Relaxed structures: Pm-3m KTaO3(110) on Pm-3m SrTiO3(110)

1 cell of KTaO3(110) on 1 of SrTiO3(110), with [001] along [001]; the film is strained by −2.0% and −2.0% in the plane and +1.4% along its normal. The learned potential PET-MAD placed the film on the substrate, for up to three pairs of terminations. DFT then relaxed up to 6 Å on each side of the interface, with the rest of the substrate held and the rest of the film rigid, and the same atoms of each slab alone.

The interface (7 K, 42 O, 7 Sr, 7 Ta and 7 Ti atoms), relaxed in r2SCAN+rVV10:
70
Lattice="3.902 0 0 0 5.5182 0 0 0 53.76" pbc="T T F"
O 1.954 4.438 7.441
O 0.002 2.602 8.347
Sr 0.001 0.075 8.523
Ti 1.952 3.034 8.47
O 1.952 1.203 9.76
O 1.95 3.964 10.02
Ti 1.953 0.065 11.247
Sr 0.001 2.793 11.293
O 0 5.502 11.255
O 1.951 1.38 12.64
O 1.951 4.139 12.64
Sr 0 0 14.02
O 0 2.759 14.02
Ti 1.951 2.759 14.02
O 1.951 1.38 15.399
O 1.951 4.139 15.399
O 0 0 16.779
Ti 1.951 0 16.779
Sr 0 2.759 16.779
O 1.951 1.38 18.158
O 1.951 4.139 18.158
Sr 0 0 19.538
O 0 2.759 19.538
Ti 1.951 2.759 19.538
O 1.956 1.375 20.912
O 1.955 4.135 20.916
Ti 1.932 0.002 22.287
Sr 3.885 2.761 22.294
O 0.008 5.516 22.288
O 1.964 1.374 23.669
O 1.965 4.14 23.671
Sr 3.879 0.004 25.008
O 0.019 2.756 24.988
Ti 1.889 2.762 25.047
O 1.959 1.342 26.412
O 1.959 4.169 26.414
K 3.898 2.758 27.82
O 0.003 5.516 27.809
Ta 1.949 0 27.854
O 1.953 1.378 29.281
O 1.954 4.138 29.283
O 0.002 2.757 30.704
Ta 1.953 2.758 30.705
K 0.002 5.516 30.709
O 1.953 1.377 32.133
O 1.953 4.136 32.135
O 0.002 0 33.559
K 0.002 2.759 33.559
Ta 1.953 5.517 33.559
O 1.953 1.38 34.986
O 1.953 4.139 34.99
K 0.002 0 36.415
O 0.002 2.759 36.415
Ta 1.953 2.758 36.415
O 1.953 1.38 37.846
O 1.953 4.139 37.842
O 0.002 0 39.271
K 0.002 2.759 39.271
Ta 1.953 5.517 39.271
O 1.953 1.38 40.697
O 1.953 4.139 40.701
O 0.001 2.731 42.079
Ta 1.944 2.809 42.131
K 0 5.514 42.084
O 1.953 1.256 43.456
O 1.955 3.902 43.696
Ta 1.95 0.094 44.872
O 0.002 5.252 44.998
K 0.003 2.706 45.662
O 1.956 1.161 46.321

The strained slab of Pm-3m KTaO3(110) alone (7 K, 21 O and 7 Ta atoms), relaxed in r2SCAN+rVV10:
35
Lattice="3.902 0 0 0 5.5182 0 0 0 33.6" pbc="T T F"
O 1.955 1.121 6.906
K 0.003 2.666 7.526
O 0.003 5.202 8.217
Ta 1.954 0.055 8.355
O 1.954 3.845 9.499
O 1.954 1.204 9.783
O 0.003 2.7 11.13
Ta 1.952 2.777 11.082
K 0.002 5.485 11.134
O 1.954 1.349 12.532
O 1.954 4.133 12.477
O 0.003 -0.001 13.942
K 0.003 2.759 13.942
Ta 1.954 5.517 13.942
O 1.954 1.379 15.368
O 1.954 4.139 15.373
K 0.003 0 16.798
O 0.003 2.759 16.798
Ta 1.954 2.758 16.798
O 1.954 1.38 18.228
O 1.954 4.139 18.224
O 0.003 -0.001 19.654
K 0.003 2.759 19.654
Ta 1.954 5.517 19.654
O 1.954 1.379 21.08
O 1.954 4.139 21.084
O 0.002 2.731 22.462
Ta 1.944 2.809 22.514
K 0.001 5.513 22.467
O 1.954 1.255 23.838
O 1.956 3.902 24.079
Ta 1.951 0.094 25.255
O 0.003 5.252 25.381
K 0.003 2.705 26.044
O 1.956 1.161 26.704
